Relaxed structures from a DFT study of gaseous ZnMe(OSiH3); name: methyl(siloxo)zinc

They can include metastable forms and fragments. An ion may have rearranged or come apart. Learned potentials proposed many of the starting structures.

The neutral form of ZnMe(OSiH3) (1 C, 6 H, 1 O, 1 Si and 1 Zn atoms, singlet), relaxed in ωB97X-D3(BJ):
10
pbc="F F F"
Zn 0.469 0.624 0.15
C 2.029 1.333 1.014
H 2.09 2.414 0.872
H 2.002 1.13 2.087
H 2.936 0.883 0.604
Si -1.905 -1.279 -0.944
O -0.983 0.022 -0.669
H -1.137 -2.365 -1.618
H -3.052 -0.917 -1.817
H -2.449 -1.846 0.323

The cation of ZnMe(OSiH3) (1 C, 6 H, 1 O, 1 Si and 1 Zn atoms, charge +1, doublet), relaxed in ωB97X-D3(BJ):
10
pbc="F F F"
Zn -0.508 -0.552 0.352
C -1.99 -1.606 0.937
H -1.644 -2.612 1.176
H -2.432 -1.15 1.823
H -2.735 -1.656 0.142
Si 2.044 1.536 -0.863
O 0.973 0.488 -0.222
H 2.556 2.542 0.079
H 2.97 0.942 -1.839
H 0.766 2.069 -1.584

The anion of ZnMe(OSiH3) (1 C, 6 H, 1 O, 1 Si and 1 Zn atoms, charge -1, doublet), relaxed in ωB97X-D3(BJ):
10
pbc="F F F"
Zn 0.859 0.408 -0.578
C 0.193 2.039 -1.591
H 0.991 2.547 -2.141
H -0.256 2.753 -0.889
H -0.584 1.737 -2.306
Si -0.23 -1.859 1.469
O -0.377 -0.576 0.537
H 0.751 -1.718 2.599
H 0.183 -3.119 0.76
H -1.531 -2.213 2.14
